Relaxed crystal structures

NdScO3 (P63cm), relaxed in r2SCAN:
{"group": "P6_3cm", "cell": {"a": 6.359, "c": 12.397}, "sites": [["Nd", "2a", 0, 0, 0], ["Nd", "4b", "1/3", "2/3", 0.0417], ["Sc", "6c", 0.334, 0, 0.2746], ["O", "2a", 0, 0, 0.2969], ["O", "4b", "1/3", "2/3", 0.2567], ["O", "6c", 0.3076, 0, 0.1111], ["O", "6c", 0.3584, 0, 0.4375]]}

NdGaO3 (P63cm), relaxed in r2SCAN:
{"group": "P6_3cm", "cell": {"a": 6.334, "c": 11.662}, "sites": [["Nd", "2a", 0, 0, 0], ["Nd", "4b", "1/3", "2/3", 0.0397], ["Ga", "6c", 0.3346, 0, 0.2737], ["O", "2a", 0, 0, 0.2915], ["O", "4b", "1/3", "2/3", 0.2588], ["O", "6c", 0.3096, 0, 0.1151], ["O", "6c", 0.3563, 0, 0.4319]]}
